Relaxed crystal structures

Hg3NbF6 (P-31m), relaxed in rev-vdW-DF2:
{"group": "P-31m", "cell": {"a": 5.156, "c": 7.52}, "sites": [["Hg", "1a", 0, 0, 0], ["Hg", "2c", "1/3", "2/3", 0], ["Nb", "1b", 0, 0, 0.5], ["F", "6k", 0.2996, 0, 0.3487]]}

Hg3TaF6 (P-31m), relaxed in rev-vdW-DF2:
{"group": "P-31m", "cell": {"a": 5.156, "c": 7.537}, "sites": [["Hg", "1a", 0, 0, 0], ["Hg", "2c", "1/3", "2/3", 0], ["Ta", "1b", 0, 0, 0.5], ["F", "6k", 0.3004, 0, 0.3488]]}

Hg3AsF6 (Immm), relaxed in rev-vdW-DF2:
{"group": "Immm", "cell": {"a": 8.161, "b": 7.955, "c": 7.722}, "sites": [["As", "2a", 0, 0, 0], ["Hg", "2d", 0.5, 0, 0.5], ["Hg", "4f", 0.3326, 0.5, 0], ["F", "4e", 0.215, 0, 0], ["F", "8l", 0, 0.1574, 0.1626]]}

Hg3WF6 (P-31m), relaxed in rev-vdW-DF2:
{"group": "P-31m", "cell": {"a": 5.437, "c": 8.111}, "sites": [["Hg", "1a", 0, 0, 0], ["Hg", "2c", "1/3", "2/3", 0], ["W", "1b", 0, 0, 0.5], ["F", "6k", 0.281, 0, 0.3663]]}

Na3PbF6 (R3), relaxed in rev-vdW-DF2:
{"group": "R3", "cell": {"a": 5.874, "c": 15.243}, "sites": [["Pb", "3a", 0, 0, 0], ["Na", "3a", 0, 0, 0.5029], ["Na", "3a", 0, 0, 0.2896], ["Na", "3a", 0, 0, 0.788], ["F", "9b", 0.0382, 0.3684, 0.0622], ["F", "9b", 0.6219, 0.953, 0.5663]]}

Li3PbF6 (R3), relaxed in rev-vdW-DF2:
{"group": "R3", "cell": {"a": 5.303, "c": 13.962}, "sites": [["Pb", "3a", 0, 0, 0], ["Li", "3a", 0, 0, 0.4904], ["Li", "3a", 0, 0, 0.278], ["Li", "3a", 0, 0, 0.7857], ["F", "9b", 0.0187, 0.4095, 0.0526], ["F", "9b", 0.6318, 0.9836, 0.55]]}

NaCa3F6 (R-3m), relaxed in rev-vdW-DF2:
{"group": "R-3m", "cell": {"a": 3.797, "c": 38.902}, "sites": [["Ca", "3a", 0, 0, 0], ["Ca", "6c", 0, 0, 0.2511], ["Na", "3b", 0, 0, 0.5], ["F", "6c", 0, 0, 0.3123], ["F", "6c", 0, 0, 0.0612], ["F", "6c", 0, 0, 0.4374]]}

KBa3F6 (R-3m), relaxed in rev-vdW-DF2:
{"group": "R-3m", "cell": {"a": 4.364, "c": 43.069}, "sites": [["Ba", "3a", 0, 0, 0], ["Ba", "6c", 0, 0, 0.2503], ["K", "3b", 0, 0, 0.5], ["F", "6c", 0, 0, 0.3121], ["F", "6c", 0, 0, 0.0619], ["F", "6c", 0, 0, 0.4369]]}

KBa3F6 (P-3m1), no spin, relaxed in rev-vdW-DF2:
{"group": "P-3m1", "cell": {"a": 4.332, "c": 15.703}, "sites": [["Ba", "1a", 0, 0, 0], ["Ba", "2d", "2/3", "1/3", 0.2293], ["K", "1b", 0, 0, 0.5], ["F", "2d", "2/3", "1/3", 0.0596], ["F", "2c", 0, 0, 0.1699], ["F", "2d", "1/3", "2/3", 0.2847]]}

LiCa3F6 (R-3m), relaxed in rev-vdW-DF2:
{"group": "R-3m", "cell": {"a": 3.819, "c": 35.675}, "sites": [["Ca", "3a", 0, 0, 0], ["Ca", "6c", 0, 0, 0.2441], ["Li", "3b", 0, 0, 0.5], ["F", "6c", 0, 0, 0.3107], ["F", "6c", 0, 0, 0.0665], ["F", "6c", 0, 0, 0.4464]]}

NaSr3F6 (R-3m), relaxed in rev-vdW-DF2:
{"group": "R-3m", "cell": {"a": 4.063, "c": 39.766}, "sites": [["Sr", "3a", 0, 0, 0], ["Sr", "6c", 0, 0, 0.2483], ["Na", "3b", 0, 0, 0.5], ["F", "6c", 0, 0, 0.3115], ["F", "6c", 0, 0, 0.0632], ["F", "6c", 0, 0, 0.4403]]}

KSr3F6 (R-3m), relaxed in rev-vdW-DF2:
{"group": "R-3m", "cell": {"a": 4.093, "c": 41.783}, "sites": [["Sr", "3a", 0, 0, 0], ["Sr", "6c", 0, 0, 0.2529], ["K", "3b", 0, 0, 0.5], ["F", "6c", 0, 0, 0.3129], ["F", "6c", 0, 0, 0.06], ["F", "6c", 0, 0, 0.4345]]}

KRa3F6 (R-3m), relaxed in rev-vdW-DF2:
{"group": "R-3m", "cell": {"a": 4.503, "c": 43.692}, "sites": [["Ra", "3a", 0, 0, 0], ["Ra", "6c", 0, 0, 0.2488], ["K", "3b", 0, 0, 0.5], ["F", "6c", 0, 0, 0.3116], ["F", "6c", 0, 0, 0.0629], ["F", "6c", 0, 0, 0.4386]]}

KRa3F6 (R-3m), relaxed in r2SCAN:
{"group": "R-3m", "cell": {"a": 4.515, "c": 43.613}, "sites": [["Ra", "3a", 0, 0, 0], ["Ra", "6c", 0, 0, 0.2487], ["K", "3b", 0, 0, 0.5], ["F", "6c", 0, 0, 0.3116], ["F", "6c", 0, 0, 0.0631], ["F", "6c", 0, 0, 0.4384]]}
